Relaxed structures: P-3m1 MgAl2C2(10-11) on P42/mbc SeO2(100)

4 cells of MgAl2C2(10-11) on 2 of SeO2(100), with [01-1-1] along [010]; the film is strained by +0.6% and −4.6% in the plane and +2.3% along its normal. The learned potential PET-MAD placed the film on the substrate, for up to three pairs of terminations. DFT then relaxed up to 6 Å on each side of the interface, with the rest of the substrate held and the rest of the film rigid, and the same atoms of each slab alone.

The interface (56 Al, 56 C, 28 Mg, 80 O and 40 Se atoms), relaxed in r2SCAN+rVV10:
260
Lattice="0 8.2437 0 -10.1184 0 0 0 0 53.76" pbc="T T F"
O -5.074 2.524 6.51
O -0.015 2.524 6.51
Se -5.07 2.302 8.083
Se -0.011 2.302 8.083
O -8.867 0.961 8.269
O -6.324 0.953 8.283
O -3.808 0.961 8.269
O -1.265 0.953 8.283
O -7.582 3.682 8.442
O -2.523 3.682 8.442
Se -7.59 5.262 8.801
Se -2.531 5.262 8.801
Se -7.603 1.067 9.506
Se -2.543 1.067 9.506
O -8.909 5.241 10.009
O -3.849 5.241 10.009
O -7.607 7.723 9.966
O -2.547 7.723 9.966
O -6.307 5.259 10.054
O -1.248 5.259 10.054
Se -5.069 6.588 10.19
Se -0.01 6.588 10.19
O -5.063 1.466 10.854
O -0.004 1.466 10.854
O -10.108 6.756 11.801
O -5.049 6.756 11.801
Se -5.06 1.723 12.458
Se -0.001 1.723 12.458
O -8.849 3.013 12.518
O -6.328 3.016 12.521
O -3.789 3.013 12.518
O -1.268 3.016 12.521
O -7.589 0.502 12.806
O -2.53 0.502 12.806
Se -7.589 7.13 13.091
Se -2.53 7.13 13.091
Se -7.589 3.008 13.809
Se -2.53 3.008 13.809
O -7.589 4.624 14.093
O -2.53 4.624 14.093
Se -5.059 5.824 14.396
Se 0 5.824 14.396
O -8.854 7.114 14.38
O -6.324 7.114 14.38
O -3.794 7.114 14.38
O -1.265 7.114 14.38
O -5.059 2.704 15.008
O 0 2.704 15.008
O -5.059 5.539 16.013
O 0 5.539 16.013
O -8.854 1.13 16.64
O -6.324 1.13 16.64
O -3.794 1.13 16.64
O -1.265 1.13 16.64
Se -5.059 2.42 16.625
Se 0 2.42 16.625
O -7.589 3.619 16.928
O -2.53 3.619 16.928
Se -7.589 5.236 17.212
Se -2.53 5.236 17.212
Se -7.589 1.114 17.93
Se -2.53 1.114 17.93
O -7.589 7.741 18.215
O -2.53 7.741 18.215
O -8.854 5.252 18.502
O -6.324 5.252 18.502
O -3.794 5.252 18.502
O -1.265 5.252 18.502
Se -5.059 6.542 18.518
Se 0 6.542 18.518
O -5.059 1.418 19.13
O 0 1.418 19.13
O -5.059 6.826 20.135
O 0 6.826 20.135
Se -5.059 1.702 20.747
Se 0 1.702 20.747
O -8.854 2.992 20.762
O -6.324 2.992 20.762
O -3.794 2.992 20.762
O -1.265 2.992 20.762
O -7.589 0.502 21.05
O -2.53 0.502 21.05
Se -7.589 7.13 21.334
Se -2.53 7.13 21.334
Se -7.589 3.008 22.052
Se -2.53 3.008 22.052
O -2.55 4.632 22.305
O -7.584 4.609 22.358
Se -5.059 5.836 22.622
Se -0.027 5.788 22.567
O -8.861 7.075 22.615
O -6.329 7.118 22.622
O -3.799 7.119 22.627
O -1.266 7.099 22.62
O -0.549 2.444 23.226
O -5.132 2.495 23.503
O -0.031 5.4 24.151
O -5.085 5.535 24.23
Se -0.144 2.154 24.854
Se -5.284 2.426 25.118
O -7.772 3.51 25.141
O -6.509 1.113 25.202
O -2.88 3.784 25.218
Se -7.773 5.12 25.36
Se -2.773 5.378 25.438
O -1.416 0.871 25.622
O -4.011 1.191 25.593
O -7.951 7.607 26.272
Se -7.84 1.009 26.444
Se -0.074 6.596 26.447
O -6.478 5.154 26.617
Se -2.626 1.553 26.712
O -9.062 5.225 26.654
O -1.47 5.476 26.737
Se -5.417 6.62 26.683
O -3.942 5.577 26.802
O -2.864 0.305 27.758
O -6.912 1.21 27.845
O -0.051 7.279 27.95
O -5.527 6.956 28.25
Al -7.195 0.79 29.617
Al -9.78 6.965 29.7
Al -2.136 4.901 29.803
Mg -3.019 0.239 29.858
Al -4.684 2.793 29.858
Mg -5.634 6.569 30.188
C -2.832 3.152 30.318
C -5.395 1.077 30.397
Mg -0.535 2.476 30.418
Mg -8.144 4.527 30.363
C -0.309 5.214 30.381
C -7.936 7.306 30.359
C -3.312 6.328 30.634
C -0.816 0.177 30.709
C -8.402 2.215 30.663
C -5.864 4.24 30.673
Al -9.104 0.514 31.388
Al -6.617 2.538 31.429
Al -4.087 4.698 31.414
Al -1.556 6.763 31.437
Al -5.07 0.565 32.262
Al -2.64 2.65 32.279
Al -0.098 4.762 32.316
Al -7.656 6.815 32.285
C -3.374 1.02 33.132
C -0.857 3.071 33.073
C -8.432 5.145 33.082
C -5.888 7.192 33.096
Mg -1.075 0.575 33.171
Mg -8.68 2.603 33.191
Mg -6.151 4.656 33.207
C -3.854 4.246 33.34
Mg -3.6 6.737 33.264
C -8.899 0.14 33.356
C -6.402 2.221 33.385
C -1.322 6.309 33.368
Al -7.079 0.48 34.032
Al -4.573 2.518 34.037
Al -2.042 4.579 34.035
Al -9.619 6.67 34.04
Al -3.143 0.631 35.048
Al -0.617 2.681 35.031
Al -8.207 4.745 35.03
Al -5.683 6.808 35.04
C -1.348 0.984 35.751
C -8.937 3.045 35.751
C -6.407 5.106 35.751
C -3.878 7.167 35.751
Mg -9.176 0.544 35.879
Mg -6.646 2.605 35.879
Mg -4.117 4.666 35.879
Mg -1.587 6.727 35.879
C -6.886 0.107 36.009
C -4.357 2.168 36.009
C -1.827 4.229 36.009
C -9.416 6.29 36.009
Al -5.083 0.462 36.718
Al -2.553 2.523 36.718
Al -0.024 4.583 36.718
Al -7.613 6.644 36.718
Al -1.112 0.607 37.702
Al -8.701 2.668 37.702
Al -6.171 4.729 37.702
Al -3.642 6.79 37.702
C -9.428 0.964 38.411
C -6.899 3.025 38.411
C -4.369 5.085 38.411
C -1.839 7.146 38.411
Mg -7.137 0.524 38.54
Mg -4.608 2.585 38.54
Mg -2.078 4.646 38.54
Mg -9.667 6.707 38.54
C -4.848 0.087 38.669
C -2.318 2.148 38.669
C -9.907 4.208 38.669
C -7.378 6.269 38.669
Al -3.045 0.442 39.378
Al -0.515 2.503 39.378
Al -8.104 4.563 39.378
Al -5.574 6.624 39.378
Al -9.192 0.587 40.362
Al -6.662 2.648 40.362
Al -4.133 4.709 40.362
Al -1.603 6.77 40.362
C -7.39 0.944 41.072
C -4.86 3.004 41.072
C -2.33 5.065 41.072
C -9.919 7.126 41.072
Mg -5.099 0.504 41.2
Mg -2.569 2.564 41.2
Mg -0.04 4.625 41.2
Mg -7.628 6.686 41.2
C -2.809 0.066 41.33
C -0.28 2.127 41.33
C -7.869 4.188 41.33
C -5.339 6.249 41.33
Al -1.006 0.421 42.039
Al -8.595 2.482 42.039
Al -6.065 4.543 42.039
Al -3.536 6.604 42.039
Al -7.179 0.579 43.033
Al -4.649 2.639 43.033
Al -2.12 4.7 43.033
Al -9.709 6.761 43.033
C -5.366 0.922 43.702
C -2.837 2.983 43.702
C -0.307 5.043 43.702
C -7.896 7.105 43.702
Mg -3.078 0.492 43.82
Mg -0.549 2.553 43.82
Mg -8.138 4.614 43.82
Mg -5.608 6.675 43.82
C -0.793 0.052 43.996
C -8.382 2.113 43.996
C -5.852 4.174 43.996
C -3.323 6.234 43.996
Al -9.13 0.425 44.751
Al -6.601 2.486 44.751
Al -4.071 4.547 44.751
Al -1.542 6.608 44.751
Al -5.115 0.498 45.63
Al -2.585 2.559 45.63
Al -0.056 4.62 45.63
Al -7.644 6.681 45.63
C -3.375 0.939 46.411
C -0.845 2.999 46.411
C -8.434 5.06 46.411
C -5.904 7.121 46.411
C -8.926 0.037 46.722
Mg -1.122 0.599 46.69
C -6.396 2.098 46.722
Mg -8.711 2.66 46.69
C -3.867 4.159 46.722
Mg -6.181 4.721 46.69
C -1.337 6.22 46.722
Mg -3.652 6.782 46.69
Al -7.072 0.333 47.192
Al -4.543 2.394 47.192
Al -2.013 4.455 47.192
Al -9.602 6.516 47.192

The strained slab of P-3m1 MgAl2C2(10-11) alone (56 Al, 56 C and 28 Mg atoms), relaxed in r2SCAN+rVV10:
140
Lattice="0 8.2437 0 -10.1184 0 0 0 0 30.72" pbc="T T F"
Al -7.335 0.592 6.7
Al -4.806 2.653 6.7
Al -2.276 4.714 6.7
Al -9.865 6.774 6.7
Mg -3.165 0.323 7.222
C -5.48 0.887 7.177
Mg -0.635 2.385 7.223
C -2.951 2.948 7.177
Mg -8.224 4.445 7.223
C -0.421 5.008 7.177
Mg -5.695 6.506 7.223
C -8.009 7.07 7.177
C -8.504 2.05 7.484
C -5.974 4.111 7.484
C -3.444 6.172 7.483
C -0.915 8.233 7.484
Al -9.289 0.424 8.259
Al -6.76 2.485 8.259
Al -4.23 4.546 8.259
Al -1.701 6.607 8.259
Al -5.274 0.498 9.153
Al -2.745 2.559 9.153
Al -0.215 4.62 9.153
Al -7.804 6.681 9.153
C -3.495 0.879 9.908
C -0.965 2.94 9.908
C -8.554 5.001 9.908
C -6.025 7.062 9.908
Mg -1.21 0.436 10.082
Mg -8.798 2.498 10.082
Mg -6.269 4.559 10.082
Mg -3.739 6.619 10.083
C -9.038 0.001 10.184
C -6.508 2.062 10.184
C -3.979 4.123 10.184
C -1.449 6.184 10.184
Al -7.228 0.346 10.864
Al -4.698 2.407 10.864
Al -2.168 4.468 10.864
Al -9.757 6.529 10.864
Al -3.282 0.51 11.867
Al -0.753 2.571 11.867
Al -8.341 4.631 11.867
Al -5.812 6.692 11.867
C -1.48 0.862 12.57
C -9.069 2.923 12.57
C -6.539 4.984 12.57
C -4.009 7.045 12.57
Mg -9.307 0.422 12.698
Mg -6.778 2.483 12.698
Mg -4.248 4.544 12.698
Mg -1.718 6.605 12.698
C -4.488 2.046 12.827
C -1.959 4.107 12.827
C -9.547 6.168 12.827
C -7.018 8.229 12.827
Al -5.214 0.34 13.536
Al -2.685 2.401 13.536
Al -0.155 4.462 13.536
Al -7.744 6.523 13.536
Al -1.243 0.485 14.521
Al -8.832 2.546 14.521
Al -6.303 4.607 14.521
Al -3.773 6.668 14.521
C -9.56 0.842 15.23
C -7.03 2.903 15.23
C -4.5 4.964 15.23
C -1.971 7.024 15.23
Mg -7.269 0.402 15.359
Mg -4.739 2.463 15.359
Mg -2.21 4.524 15.359
Mg -9.798 6.585 15.359
C -2.45 2.026 15.488
C -10.039 4.087 15.488
C -7.509 6.147 15.488
C -4.979 8.209 15.488
Al -3.176 0.32 16.197
Al -0.646 2.381 16.197
Al -8.235 4.442 16.197
Al -5.706 6.502 16.197
Al -9.323 0.465 17.181
Al -6.794 2.526 17.181
Al -4.264 4.587 17.181
Al -1.734 6.648 17.181
C -7.521 0.822 17.891
C -4.992 2.882 17.891
C -2.462 4.944 17.891
C -10.051 7.004 17.891
Mg -5.23 0.382 18.019
Mg -2.701 2.443 18.019
Mg -0.171 4.503 18.019
Mg -7.76 6.565 18.019
C -0.411 2.006 18.149
C -8 4.066 18.149
C -5.47 6.127 18.149
C -2.941 8.188 18.149
Al -1.137 0.299 18.858
Al -8.726 2.361 18.858
Al -6.197 4.421 18.858
Al -3.667 6.482 18.858
Al -7.31 0.457 19.852
Al -4.781 2.518 19.852
Al -2.251 4.579 19.852
Al -9.84 6.639 19.852
C -5.498 0.8 20.52
C -2.968 2.861 20.52
C -0.438 4.922 20.52
C -8.027 6.983 20.52
Mg -3.21 0.37 20.639
Mg -0.68 2.431 20.639
Mg -8.269 4.492 20.639
Mg -5.739 6.553 20.639
C -8.513 1.991 20.814
C -5.984 4.052 20.814
C -3.454 6.113 20.814
C -0.925 8.174 20.814
Al -9.262 0.303 21.57
Al -6.732 2.365 21.57
Al -4.203 4.425 21.57
Al -1.673 6.486 21.57
Al -5.246 0.376 22.448
Al -2.717 2.437 22.448
Al -0.187 4.498 22.448
Al -7.776 6.559 22.448
C -3.506 0.817 23.23
C -0.977 2.878 23.23
C -8.565 4.939 23.23
C -6.036 7 23.23
Mg -1.254 0.477 23.509
C -6.528 1.977 23.54
Mg -8.842 2.538 23.509
C -3.998 4.037 23.54
Mg -6.313 4.599 23.509
C -1.468 6.098 23.54
Mg -3.783 6.66 23.509
C -9.057 8.159 23.54
Al -7.204 0.211 24.011
Al -4.674 2.272 24.011
Al -2.144 4.333 24.011
Al -9.733 6.394 24.011
